Relaxed crystal structures

Ti2Rh6H (Fm-3m), relaxed in r2SCAN:
{"group": "Fm-3m", "cell": {"a": 7.691}, "sites": [["Ti", "8c", 0.25, 0.25, 0.25], ["Rh", "24e", 0.2525, 0, 0], ["H", "4a", 0, 0, 0]]}

Rh2TiAl (Fm-3m), relaxed in r2SCAN:
{"group": "Fm-3m", "cell": {"a": 6.077}, "sites": [["Ti", "4a", 0, 0, 0], ["Al", "4b", 0.5, 0.5, 0.5], ["Rh", "8c", 0.25, 0.25, 0.25]]}

Ru2TiAl (Fm-3m), relaxed in r2SCAN:
{"group": "Fm-3m", "cell": {"a": 6.053}, "sites": [["Ti", "4a", 0, 0, 0], ["Al", "4b", 0.5, 0.5, 0.5], ["Ru", "8c", 0.25, 0.25, 0.25]]}

TiNb3 (Fm-3m), relaxed in r2SCAN:
{"group": "Fm-3m", "cell": {"a": 6.584}, "sites": [["Ti", "4a", 0, 0, 0], ["Nb", "4b", 0.5, 0.5, 0.5], ["Nb", "8c", 0.25, 0.25, 0.25]]}

TiNb2Mo (Fm-3m), relaxed in r2SCAN:
{"group": "Fm-3m", "cell": {"a": 6.485}, "sites": [["Ti", "4a", 0, 0, 0], ["Mo", "4b", 0.5, 0.5, 0.5], ["Nb", "8c", 0.25, 0.25, 0.25]]}

Ti3Re (Fm-3m), relaxed in r2SCAN:
{"group": "Fm-3m", "cell": {"a": 6.346}, "sites": [["Re", "4a", 0, 0, 0], ["Ti", "4b", 0.5, 0.5, 0.5], ["Ti", "8c", 0.25, 0.25, 0.25]]}

Ti2NbMo (Fm-3m), relaxed in r2SCAN:
{"group": "Fm-3m", "cell": {"a": 6.409}, "sites": [["Mo", "4a", 0, 0, 0], ["Nb", "4b", 0.5, 0.5, 0.5], ["Ti", "8c", 0.25, 0.25, 0.25]]}

TiMo2Al (Fm-3m), relaxed in r2SCAN:
{"group": "Fm-3m", "cell": {"a": 6.27}, "sites": [["Ti", "4a", 0, 0, 0], ["Al", "4b", 0.5, 0.5, 0.5], ["Mo", "8c", 0.25, 0.25, 0.25]]}

Ti2MoAl (Fm-3m), relaxed in r2SCAN:
{"group": "Fm-3m", "cell": {"a": 6.334}, "sites": [["Mo", "4a", 0, 0, 0], ["Al", "4b", 0.5, 0.5, 0.5], ["Ti", "8c", 0.25, 0.25, 0.25]]}

TiRu2Zn (Fm-3m), relaxed in r2SCAN:
{"group": "Fm-3m", "cell": {"a": 6.052}, "sites": [["Ti", "4a", 0, 0, 0], ["Zn", "4b", 0.5, 0.5, 0.5], ["Ru", "8c", 0.25, 0.25, 0.25]]}
